Relaxed structures: F-43m AlP(110) on P21/c NdSe2(100)

5 cells of AlP(110) on 3 of NdSe2(100), with [1-11] along [011]; the film is strained by +3.1% and −3.1% in the plane and −0.5% along its normal. The learned potential PET-MAD placed the film on the substrate, for up to three pairs of terminations. DFT then relaxed up to 6 Å on each side of the interface, with the rest of the substrate held and the rest of the film rigid, and the same atoms of each slab alone.

The interface (50 Al, 36 Nd, 50 P and 72 Se atoms), relaxed in r2SCAN+rVV10:
208
Lattice="4.1841 8.4023 0 -8.3683 8.4023 0 0 0 57.6" pbc="T T F"
Se 1.005 3.106 7.209
Se -3.096 7.308 7.212
Se 1.088 7.308 7.212
Se -3.179 11.508 7.209
Se 1.005 11.508 7.209
Se -3.096 15.71 7.212
Nd -5.103 5.233 8.086
Nd -0.919 5.233 8.086
Nd -5.356 9.436 8.084
Nd -1.172 9.436 8.084
Nd 3.012 9.436 8.084
Nd -5.103 13.635 8.086
Se -2.854 5.15 10.423
Se 1.33 5.15 10.423
Se -7.606 9.35 10.423
Se -3.422 9.35 10.423
Se 0.762 9.35 10.423
Se -2.854 13.553 10.423
Se -1.328 3.174 10.455
Se -4.947 7.375 10.453
Se -0.763 7.375 10.453
Se 3.421 7.375 10.453
Se -5.512 11.577 10.455
Se -1.328 11.577 10.455
Nd 0.924 3.096 12.821
Nd -7.2 7.298 12.821
Nd -3.016 7.298 12.821
Nd 1.168 7.298 12.821
Nd -3.261 11.499 12.821
Nd 0.924 11.499 12.821
Se -1.018 5.215 13.614
Se -5.259 9.417 13.614
Se -1.074 9.417 13.614
Se 3.11 9.417 13.614
Se -5.202 13.618 13.614
Se -1.018 13.618 13.614
Se 1.018 3.115 15.852
Se -3.11 7.316 15.852
Se 1.075 7.316 15.852
Se -3.167 11.518 15.852
Se 1.018 11.518 15.852
Se -3.11 15.719 15.852
Nd -5.108 5.234 16.645
Nd -0.924 5.234 16.645
Nd -5.353 9.436 16.645
Nd -1.168 9.436 16.645
Nd 3.016 9.436 16.645
Nd -5.108 13.637 16.645
Se -1.335 3.186 18.995
Se -2.849 5.163 18.958
Se 1.335 5.163 18.958
Se -4.941 7.387 18.995
Se -0.757 7.387 18.995
Se 3.427 7.387 18.995
Se -7.611 9.364 18.958
Se -3.427 9.364 18.958
Se 0.757 9.364 18.958
Se -5.519 11.588 18.995
Se -1.335 11.588 18.995
Se -2.849 13.565 18.958
Nd 0.924 3.114 21.307
Nd -7.2 7.315 21.307
Nd -3.016 7.315 21.307
Nd 1.168 7.315 21.307
Nd -3.26 11.517 21.307
Nd 0.924 11.517 21.307
Se -5.202 5.233 22.1
Se -1.018 5.233 22.1
Se -5.259 9.434 22.1
Se -1.075 9.434 22.1
Se 3.11 9.434 22.1
Se -5.202 13.636 22.1
Se 1.018 3.133 24.339
Se -7.294 7.334 24.339
Se -3.11 7.334 24.339
Se 1.075 7.334 24.339
Se -3.167 11.535 24.339
Se 1.018 11.536 24.339
Nd -5.108 5.252 25.132
Nd -0.924 5.252 25.132
Nd -5.353 9.454 25.132
Nd -1.168 9.454 25.132
Nd 3.016 9.454 25.132
Nd -5.108 13.655 25.132
Se 1.262 5.068 27.424
Se -4.938 7.163 27.445
Se 3.44 7.256 27.414
Se -1.048 7.408 27.414
Se 0.85 9.496 27.395
Se -3.445 9.695 27.423
Se -1.095 11.726 27.384
Se -2.976 13.48 27.384
Se -2.922 5.292 27.497
Se -7.442 9.379 27.46
Se -5.411 11.475 27.461
Se -1.261 3.266 27.565
Nd 1.207 7.334 29.331
Nd -3.173 11.584 29.548
Nd -7.011 7.171 29.615
Nd 0.816 3.055 29.742
Nd -3.099 7.46 29.696
Nd 0.902 11.476 29.694
Se -1.279 9.652 30.314
Se -5.022 5.069 30.618
Se -0.817 5.699 30.631
Se -5.343 9.619 30.557
Se -5.306 13.474 30.573
Se 3.313 8.898 30.743
P -0.409 3.308 32.72
P -6.638 6.963 32.666
Al 0.226 5.52 32.843
P 2.616 5.546 32.78
Al 3.742 7.665 32.847
P -3.076 8.228 32.754
P 0.53 10.117 32.754
Al -1.787 10.162 32.805
Al -5.309 8.846 32.864
Al -2.616 3.636 33.312
P -2.643 11.839 34.402
Al -4.939 12.37 34.534
Al -1.713 14.018 34.463
P -5.96 10.264 34.643
Al 0.105 2.256 34.738
P -3.556 5.194 34.719
P -0.163 6.891 34.708
Al -2.476 7.269 34.747
Al 0.91 9.008 34.748
P 3.184 8.614 34.87
P -6.385 6.813 36.517
Al -2.099 10.712 36.507
P -5.559 13.556 36.526
P -0.581 3.531 36.604
Al -2.913 3.924 36.62
Al 0.49 5.622 36.592
P -3.087 8.573 36.611
Al -5.395 8.976 36.57
P 0.204 10.239 36.623
Al -4.499 15.655 36.635
Al 0.041 2.26 38.504
P -3.503 5.185 38.504
P -0.155 6.865 38.504
Al -2.469 7.301 38.504
P 3.192 8.546 38.504
Al 0.878 8.982 38.504
P -6.013 10.226 38.504
P -2.666 11.907 38.504
Al -4.98 12.343 38.504
Al -1.632 14.023 38.504
P -0.574 3.505 40.425
Al -2.888 3.94 40.426
Al 0.46 5.621 40.426
P -6.431 6.865 40.425
P -3.084 8.546 40.425
Al -5.398 8.982 40.426
P 0.263 10.226 40.425
Al -2.051 10.662 40.426
P -5.595 13.587 40.425
Al -4.561 15.704 40.426
Al 0.041 2.26 42.348
P -3.503 5.185 42.347
P -0.155 6.865 42.347
Al -2.469 7.301 42.348
P 3.192 8.546 42.347
Al 0.878 8.982 42.348
P -6.013 10.226 42.347
P -2.666 11.907 42.347
Al -4.98 12.343 42.348
Al -1.632 14.023 42.348
P -0.574 3.505 44.269
Al -2.888 3.94 44.269
Al 0.46 5.621 44.269
P -6.431 6.865 44.269
P -3.084 8.546 44.269
Al -5.398 8.982 44.269
P 0.263 10.226 44.269
Al -2.051 10.662 44.269
P -5.595 13.587 44.269
Al -4.561 15.704 44.269
Al 0.05 2.25 46.167
P -3.491 5.166 46.204
P -0.144 6.846 46.204
Al -2.461 7.292 46.167
P 3.203 8.527 46.204
Al 0.887 8.972 46.167
P -6.002 10.207 46.204
P -2.654 11.887 46.204
Al -4.971 12.333 46.167
Al -1.624 14.014 46.167
P -0.574 3.507 48.094
P -6.432 6.868 48.094
P -3.085 8.548 48.094
P 0.263 10.229 48.094
P -5.595 13.59 48.094
Al -2.887 3.946 48.189
Al 0.461 5.626 48.189
Al -5.397 8.987 48.189
Al -2.05 10.668 48.189
Al -4.56 15.709 48.189
Al 0.23 1.893 49.567
Al -2.28 6.934 49.567
Al 1.067 8.615 49.567
Al -4.791 11.976 49.567
Al -1.443 13.656 49.567
P -3.438 5.065 50.194
P -0.091 6.745 50.194
P 3.256 8.425 50.194
P -5.949 10.106 50.194
P -2.602 11.786 50.194

The strained slab of F-43m AlP(110) alone (50 Al and 50 P atoms), relaxed in r2SCAN+rVV10:
100
Lattice="4.1841 8.4023 0 -8.3683 8.4023 0 0 0 30.72" pbc="T T F"
P -0.519 3.34 6.539
P -6.377 6.701 6.539
P -3.03 8.382 6.54
P 0.318 10.062 6.539
P -5.541 13.423 6.54
Al -2.713 3.538 7.166
Al 0.634 5.218 7.166
Al -5.223 8.579 7.167
Al -1.876 10.26 7.166
Al -4.387 15.301 7.167
Al 0.031 2.227 8.546
Al -2.479 7.268 8.546
Al 0.868 8.949 8.546
Al -4.99 12.309 8.546
Al -1.642 13.99 8.546
P -3.513 5.149 8.645
P -0.166 6.83 8.645
P 3.181 8.51 8.645
P -6.024 10.19 8.646
P -2.677 11.871 8.645
P -0.57 3.438 10.535
P -6.428 6.799 10.535
P -3.08 8.479 10.535
P 0.267 10.159 10.535
P -5.592 13.52 10.535
Al -2.889 3.887 10.575
Al 0.458 5.567 10.575
Al -5.399 8.928 10.575
Al -2.052 10.609 10.575
Al -4.562 15.649 10.575
Al 0.033 2.215 12.479
P -3.51 5.14 12.478
P -0.163 6.821 12.478
Al -2.477 7.257 12.479
P 3.184 8.501 12.478
Al 0.87 8.937 12.479
P -6.021 10.182 12.478
P -2.674 11.862 12.478
Al -4.987 12.298 12.479
Al -1.64 13.979 12.479
P -0.582 3.46 14.4
Al -2.895 3.896 14.4
Al 0.452 5.576 14.4
P -6.439 6.821 14.4
P -3.092 8.501 14.4
Al -5.406 8.937 14.4
P 0.255 10.182 14.4
Al -2.059 10.618 14.4
P -5.602 13.543 14.4
Al -4.569 15.659 14.4
Al 0.033 2.215 16.322
P -3.51 5.14 16.322
P -0.163 6.821 16.322
Al -2.477 7.257 16.322
P 3.184 8.501 16.322
Al 0.87 8.937 16.322
P -6.021 10.182 16.322
P -2.674 11.862 16.322
Al -4.987 12.298 16.322
Al -1.64 13.979 16.322
P -0.582 3.46 18.244
Al -2.895 3.896 18.244
Al 0.452 5.576 18.244
P -6.439 6.821 18.244
P -3.092 8.501 18.244
Al -5.406 8.937 18.244
P 0.255 10.182 18.244
Al -2.059 10.618 18.244
P -5.602 13.543 18.244
Al -4.569 15.659 18.244
Al 0.042 2.206 20.141
Al -2.469 7.247 20.141
Al 0.879 8.928 20.141
Al -4.979 12.288 20.141
Al -1.632 13.969 20.141
P -3.499 5.121 20.179
P -0.152 6.802 20.179
P 3.196 8.482 20.179
P -6.01 10.162 20.179
P -2.662 11.843 20.179
P -0.582 3.462 22.069
P -6.44 6.823 22.069
P -3.092 8.504 22.069
P 0.255 10.184 22.069
P -5.603 13.545 22.069
Al -2.894 3.901 22.164
Al 0.453 5.582 22.164
Al -5.405 8.943 22.164
Al -2.058 10.623 22.164
Al -4.568 15.665 22.164
Al 0.222 1.848 23.542
Al -2.288 6.89 23.542
Al 1.059 8.57 23.542
Al -4.798 11.931 23.542
Al -1.451 13.611 23.542
P -3.446 5.02 24.168
P -0.099 6.7 24.168
P 3.248 8.381 24.168
P -5.957 10.061 24.168
P -2.61 11.742 24.168
